Relaxed surfaces of LaRhSb (Pnma)

Miller indices refer to the conventional cell with roughly a = 7.6 Å, b = 4.7 Å, c = 8.0 Å. A slab's termination, or an adsorbate's site, needn't be the most stable one. Unless it was free, the lattice is the bulk crystal's, which may come from another functional.

A (101) slab with CH3 added as an adsorbate (CH3La16Rh16Sb16), relaxed in RPBE with the first 26 atoms held:
52
Lattice="9.4941 0 0 0 11.0778 0 0 0 24.6956" pbc="T T F"
Sb 3.56 2.183 6.726
Sb 8.307 2.183 6.726
La 3.56 9.917 6.696
La 8.307 9.917 6.696
La 1.187 4.433 6.797
La 5.934 4.433 6.797
Rh 1.187 7.822 7.308
Rh 5.934 7.822 7.308
Sb 3.56 6.675 7.477
Sb 8.307 6.675 7.477
Rh 1.187 1.354 7.768
Rh 5.934 1.354 7.768
Rh 3.56 4.408 8.945
Rh 8.307 4.408 8.945
Sb 1.187 9.923 8.863
Sb 5.934 9.923 8.863
Sb 1.187 3.356 9.849
Sb 5.934 3.356 9.849
La 3.56 1.058 9.906
La 8.307 1.058 9.906
Rh 3.56 8.975 9.876
Rh 8.307 8.975 9.876
La 1.187 6.774 10.092
La 5.934 6.774 10.092
La 3.56 4.303 12.104
La 8.307 4.303 12.104
La 1.225 9.978 12.236
La 5.895 9.978 12.236
Sb 3.56 7.701 12.347
Sb 8.307 7.741 12.367
Rh 1.2 2.183 12.463
Rh 5.921 2.183 12.463
Sb 8.307 0.944 13.214
Sb 3.56 1.093 13.274
Rh 1.197 6.674 13.295
Rh 5.924 6.674 13.295
Rh 3.56 9.68 14.403
Rh 8.307 9.627 14.461
Rh 8.307 3.129 14.648
Sb 1.236 4.257 14.576
Sb 5.885 4.257 14.576
Rh 3.56 3.019 15.227
La 3.56 6.483 15.384
La 8.307 6.503 15.375
Sb 1.197 8.76 15.408
Sb 5.923 8.76 15.408
La 1.225 1.054 15.523
La 5.895 1.054 15.523
H 3.56 0.723 17.064
C 3.56 1.844 17.103
H 2.698 2.119 17.748
H 4.422 2.119 17.748

A (101) slab with CH3 added as an adsorbate (CH3La16Rh16Sb16), relaxed in RPBE with the first 26 atoms held:
52
Lattice="9.4941 0 0 0 11.0778 0 0 0 24.6956" pbc="T T F"
Sb 3.56 2.183 6.726
Sb 8.307 2.183 6.726
La 3.56 9.917 6.696
La 8.307 9.917 6.696
La 1.187 4.433 6.797
La 5.934 4.433 6.797
Rh 1.187 7.822 7.308
Rh 5.934 7.822 7.308
Sb 3.56 6.675 7.477
Sb 8.307 6.675 7.477
Rh 1.187 1.354 7.768
Rh 5.934 1.354 7.768
Rh 3.56 4.408 8.945
Rh 8.307 4.408 8.945
Sb 1.187 9.923 8.863
Sb 5.934 9.923 8.863
Sb 1.187 3.356 9.849
Sb 5.934 3.356 9.849
La 3.56 1.058 9.906
La 8.307 1.058 9.906
Rh 3.56 8.975 9.876
Rh 8.307 8.975 9.876
La 1.187 6.774 10.092
La 5.934 6.774 10.092
La 3.56 4.303 12.104
La 8.307 4.303 12.104
La 1.161 9.928 12.227
La 5.959 9.932 12.231
Sb 3.56 7.716 12.354
Sb 8.307 7.694 12.374
Rh 1.174 2.203 12.657
Rh 5.943 2.193 12.693
Sb 3.554 0.883 13.071
Sb 8.313 0.91 13.312
Rh 1.196 6.671 13.266
Rh 5.924 6.676 13.267
Rh 3.564 3.11 14.499
Rh 3.562 9.621 14.467
Rh 8.306 9.553 14.472
Rh 8.302 3.107 14.656
Sb 1.172 4.297 14.673
Sb 5.948 4.306 14.679
La 3.558 6.489 15.403
La 8.309 6.499 15.419
Sb 1.193 8.734 15.422
Sb 5.927 8.733 15.426
La 1.552 0.996 15.605
La 5.577 0.997 15.581
C 3.484 1.106 17.506
H 2.878 1.974 17.85
H 3.004 0.185 17.9
H 4.403 1.195 18.127
